Relaxed crystal structures

BaMg2As2 (P-3m1), relaxed in r2SCAN+rVV10:
{"group": "P-3m1", "cell": {"a": 4.47, "c": 7.724}, "sites": [["Ba", "1a", 0, 0, 0], ["Mg", "2d", "1/3", "2/3", 0.3772], ["As", "2d", "1/3", "2/3", 0.7265]]}

RaMg2Sb2 (P-3m1), relaxed in r2SCAN+rVV10:
{"group": "P-3m1", "cell": {"a": 4.805, "c": 8.36}, "sites": [["Ra", "1a", 0, 0, 0], ["Mg", "2d", "1/3", "2/3", 0.3791], ["Sb", "2d", "1/3", "2/3", 0.725]]}

RaCd2P2 (P-3m1), relaxed in r2SCAN+rVV10:
{"group": "P-3m1", "cell": {"a": 4.429, "c": 7.765}, "sites": [["Ra", "1a", 0, 0, 0], ["Cd", "2d", "1/3", "2/3", 0.3726], ["P", "2d", "1/3", "2/3", 0.7261]]}
